Relaxed crystal structures

LuCu3In2O6 (C2/m), relaxed in r2SCAN+U:
{"group": "C2/m", "cell": {"a": 5.79, "b": 10.025, "c": 6.108, "beta": 108.45}, "sites": [["Lu", "2a", 0, 0, 0], ["In", "4g", 0, 0.3334, 0], ["Cu", "2d", 0, 0.5, 0.5], ["Cu", "4h", 0, 0.173, 0.5], ["O", "4i", 0.3996, 0, 0.1824], ["O", "8j", 0.8917, 0.1696, 0.1825]]}

DyCu4In3O8 (R-3m), relaxed in r2SCAN+U:
{"group": "R-3m", "cell": {"a": 6.712, "c": 17.376}, "sites": [["Cu", "3a", 0, 0, 0], ["Cu", "9e", 0.5, 0, 0], ["Dy", "3b", 0, 0, 0.5], ["In", "9d", 0.5, 0, 0.5], ["O", "6c", 0, 0, 0.106], ["O", "18h", 0.5052, 0.4948, 0.1057]]}

TlY2Cu3O6 (C2/m), relaxed in r2SCAN+U:
{"group": "C2/m", "cell": {"a": 6.082, "b": 10.528, "c": 6.114, "beta": 109.34}, "sites": [["Tl", "2a", 0, 0, 0], ["Y", "4g", 0, 0.3333, 0], ["Cu", "2d", 0, 0.5, 0.5], ["Cu", "4h", 0, 0.1651, 0.5], ["O", "4i", 0.398, 0, 0.1838], ["O", "8j", 0.8928, 0.1679, 0.1837]]}

Cu3In2GaO6 (C2/m), relaxed in r2SCAN+U:
{"group": "C2/m", "cell": {"a": 5.518, "b": 9.564, "c": 6.074, "beta": 107.76}, "sites": [["Ga", "2a", 0, 0, 0], ["In", "4g", 0, 0.3332, 0], ["Cu", "2d", 0, 0.5, 0.5], ["Cu", "4h", 0, 0.1501, 0.5], ["O", "4i", 0.3719, 0, 0.1809], ["O", "8j", 0.9054, 0.1547, 0.1802]]}

KCu3Sn2O6 (C2/m), relaxed in r2SCAN:
{"group": "C2/m", "cell": {"a": 5.767, "b": 10.023, "c": 6.21, "beta": 108.76}, "sites": [["K", "2a", 0, 0, 0], ["Sn", "4g", 0, 0.3341, 0], ["Cu", "2d", 0, 0.5, 0.5], ["Cu", "4h", 0, 0.2079, 0.5], ["O", "4i", 0.4728, 0, 0.1955], ["O", "8j", 0.8673, 0.2022, 0.1915]]}

Cu3In2CmO6 (C2/m), relaxed in r2SCAN+U:
{"group": "C2/m", "cell": {"a": 5.929, "b": 10.262, "c": 6.139, "beta": 108.91}, "sites": [["Cm", "2a", 0, 0, 0], ["In", "4g", 0, 0.3335, 0], ["Cu", "2d", 0, 0.5, 0.5], ["Cu", "4h", 0, 0.1825, 0.5], ["O", "4i", 0.4174, 0, 0.1847], ["O", "8j", 0.8846, 0.1781, 0.1845]]}

Lu3Cu6ScIn2O12 (C2/m), relaxed in r2SCAN+U:
{"group": "C2/m", "cell": {"a": 5.794, "b": 10.037, "c": 12.147, "beta": 108.5}, "sites": [["Lu", "2a", 0, 0, 0], ["In", "4g", 0, 0.3333, 0], ["Sc", "2c", 0, 0, 0.5], ["Lu", "4h", 0, 0.3334, 0.5], ["Cu", "4i", 0.5165, 0, 0.2515], ["Cu", "8j", 0.9933, 0.1654, 0.2514], ["O", "4i", 0.4003, 0, 0.0918], ["O", "8j", 0.8912, 0.1693, 0.0916], ["O", "4i", 0.3806, 0, 0.5895], ["O", "8j", 0.899, 0.1609, 0.5896]]}

Lu2Cu3FeO6 (C2/m), relaxed in r2SCAN+U:
{"group": "C2/m", "cell": {"a": 5.7, "b": 9.873, "c": 6.048, "beta": 108.45}, "sites": [["Fe", "2a", 0, 0, 0], ["Lu", "4g", 0, 0.3331, 0], ["Cu", "2d", 0, 0.5, 0.5], ["Cu", "4h", 0, 0.1493, 0.5], ["O", "4i", 0.3745, 0, 0.1807], ["O", "8j", 0.9042, 0.1558, 0.1803]]}

Lu3Cu6ScIn2O12 (P-31m), relaxed in r2SCAN+U:
{"group": "P-31m", "cell": {"a": 5.794, "c": 11.516}, "sites": [["Lu", "1a", 0, 0, 0], ["In", "2c", "1/3", "2/3", 0], ["Sc", "1b", 0, 0, 0.5], ["Lu", "2d", "1/3", "2/3", 0.5], ["Cu", "6k", 0.3306, 0, 0.2514], ["O", "6k", 0.3389, 0, 0.0917], ["O", "6k", 0.3215, 0, 0.4104]]}
